Relaxed surfaces of PdTe (P63/mmc)

Miller indices refer to the conventional cell with roughly a = 4.1 Å, c = 5.6 Å. A slab's termination, or an adsorbate's site, needn't be the most stable one. Unless it was free, the lattice is the bulk crystal's, which may come from another functional.

A (10-11) slab (20 Pd and 20 Te atoms), relaxed in LDA:
40
Lattice="6.9285 0 0 -2.4603 7.8824 0 0 0 29.3201" pbc="T T F"
Te 1.324 7.573 8.118
Te 2.662 3.549 8.185
Te -0.473 2.665 8.639
Te -1.681 6.295 8.553
Pd 1.633 1.072 8.819
Pd 0.621 5.142 8.957
Pd 5.966 0.122 9.423
Pd 4.077 2.038 9.865
Pd 3.245 5.245 10.171
Pd -0.159 2.13 11.303
Pd -1.262 6.104 11.318
Te 2.24 0.78 11.422
Te 1.012 4.644 11.511
Te 4.553 3.631 11.896
Te 3.31 7.406 11.98
Pd 0.83 6.789 13.103
Pd 1.905 2.745 13.183
Te -1.502 6.011 14.438
Te -0.373 2.036 14.462
Pd 4.183 3.539 14.603
Pd 3.071 7.375 14.717
Te 3.159 0.996 14.858
Te 1.827 4.904 14.882
Pd 0.881 0.287 16.137
Pd -0.504 4.126 16.217
Te 3.944 3.508 17.34
Te 2.701 7.284 17.424
Te -0.687 6.27 17.809
Te 0.546 2.252 17.898
Pd 2.945 0.902 18.017
Pd 1.588 4.81 18.002
Pd 4.009 5.67 19.149
Pd 5.638 0.994 19.455
Pd 3.748 2.911 19.897
Pd -0.296 5.773 20.363
Pd 1.153 1.961 20.501
Te 3.259 0.367 20.681
Te 2.007 4.62 20.767
Te 4.592 7.365 21.136
Te -0.999 3.341 21.202

A (10-11) slab (10 Pd and 10 Te atoms), relaxed in LDA with the first 8 atoms held:
20
Lattice="4.1287 0 0 2.0644 6.6139 0 0 0 28.0667" pbc="T T F"
Pd 4.129 0.815 11.903
Te 2.064 4.97 13.156
Pd 4.129 3.155 13.407
Te 2.064 1.341 13.657
Pd 4.129 5.496 14.911
Te 4.129 3.037 16.164
Pd 2.064 1.222 16.415
Te 2.064 6.022 16.665
Te 4.129 1.871 7.177
Pd 2.064 0.156 7.621
Te 2.064 5.12 7.554
Pd 2.064 2.693 8.881
Te 2.064 0.321 10.256
Pd 2.064 5.142 10.278
Te 4.129 3.307 10.616
Pd 2.064 3.558 17.954
Te 2.064 1.071 19.19
Pd 2.064 5.926 19.375
Te 4.129 4.289 19.794
Pd 4.129 1.839 20.441

A (10-10) slab (8 Pd and 8 Te atoms), relaxed in LDA:
16
Lattice="4.1287 0 0 0 5.564 0 0 0 27.3904" pbc="T T F"
Te 0 4.173 7.283
Pd 2.064 2.789 8.412
Pd 2.064 5.557 8.412
Te 0 1.391 9.439
Te 2.064 4.173 10.787
Pd 0 0.002 11.89
Pd 0 2.78 11.89
Te 2.064 1.391 13.064
Te 0 4.173 14.326
Pd 2.064 2.784 15.5
Pd 2.064 5.562 15.5
Te 0 1.391 16.604
Te 2.064 4.173 17.951
Pd 0 0.007 18.978
Pd 0 2.775 18.978
Te 2.064 1.391 20.108

A (20-21) slab (28 Pd and 28 Te atoms), relaxed in LDA with the first 18 atoms held:
56
Lattice="8.2574 0 0 2.0644 11.6884 0 0 0 26.1945" pbc="T T F"
Pd 2.064 1.555 11.395
Pd 6.193 1.555 11.395
Te 2.064 11.554 12.104
Te 6.193 11.554 12.104
Pd 2.064 4.204 12.246
Pd 6.193 4.204 12.246
Te 4.129 8.541 12.388
Te 8.257 8.541 12.388
Pd 2.064 6.852 13.097
Pd 6.193 6.852 13.097
Te 4.129 5.163 13.806
Te 8.257 5.163 13.806
Pd 2.064 9.501 13.948
Pd 6.193 9.501 13.948
Te 2.064 2.15 14.09
Te 6.193 2.15 14.09
Pd 4.129 0.461 14.799
Pd 8.257 0.461 14.799
Te 1.997 4.202 7.497
Te 6.244 4.216 7.503
Pd 4.128 2.669 8.205
Pd 8.252 2.479 8.283
Te 2.045 8.964 8.488
Te 2.196 0.973 8.697
Te 6.058 0.969 8.678
Te 6.183 9.541 8.928
Pd 8.251 5.211 9.005
Pd 4.111 5.254 8.973
Pd 2.066 11.408 9.003
Pd 4.128 7.92 9.694
Pd 8.229 7.913 9.71
Te 2.056 6.275 10.368
Te 6.179 6.31 10.352
Pd 4.246 10.583 10.531
Pd 8.131 10.59 10.515
Te 8.256 3.231 10.849
Te 4.129 3.255 10.828
Te 8.258 10.473 15.346
Te 4.128 10.449 15.366
Pd 4.012 3.122 15.664
Pd 8.384 3.115 15.68
Te 2.078 7.394 15.843
Te 6.201 7.43 15.826
Pd 4.129 5.784 16.5
Pd 8.286 5.791 16.484
Pd 6.191 2.296 17.191
Pd 4.146 8.451 17.222
Pd 8.263 8.494 17.189
Te 2.074 4.164 17.266
Te 3.997 1.043 17.498
Te 8.392 1.047 17.517
Te 6.212 4.74 17.707
Pd 8.263 11.225 17.912
Pd 4.129 11.035 17.99
Te 2.013 9.489 18.691
Te 6.26 9.503 18.698

A (21-30) slab (16 Pd and 16 Te atoms), relaxed in LDA:
32
Lattice="5.564 0 0 0 10.9235 0 0 0 24.641" pbc="T T F"
Te 4.173 10.153 7.291
Pd 2.796 7.969 7.947
Pd 5.55 7.969 7.947
Te 1.391 5.741 8.039
Te 4.173 3.088 8.44
Pd 2.8 0.841 9.013
Pd 5.546 0.841 9.013
Te 1.391 9.564 9.481
Te 4.173 6.974 9.964
Pd 0.006 4.684 10.202
Pd 2.776 4.684 10.202
Te 1.391 2.383 10.645
Te 4.173 10.878 11.247
Pd 0.001 8.566 11.693
Pd 2.781 8.566 11.693
Te 1.391 6.223 12.099
Te 4.173 3.92 12.542
Pd 2.783 1.577 12.948
Pd 5.563 1.577 12.948
Te 1.391 10.189 13.394
Te 4.173 7.76 13.996
Pd 2.788 5.46 14.439
Pd 5.558 5.46 14.439
Te 1.391 3.169 14.677
Te 4.173 0.58 15.16
Pd 0.018 9.303 15.628
Pd 2.764 9.303 15.628
Te 1.391 7.055 16.201
Te 4.173 4.402 16.602
Pd 0.014 2.174 16.694
Pd 2.768 2.174 16.694
Te 1.391 10.914 17.35
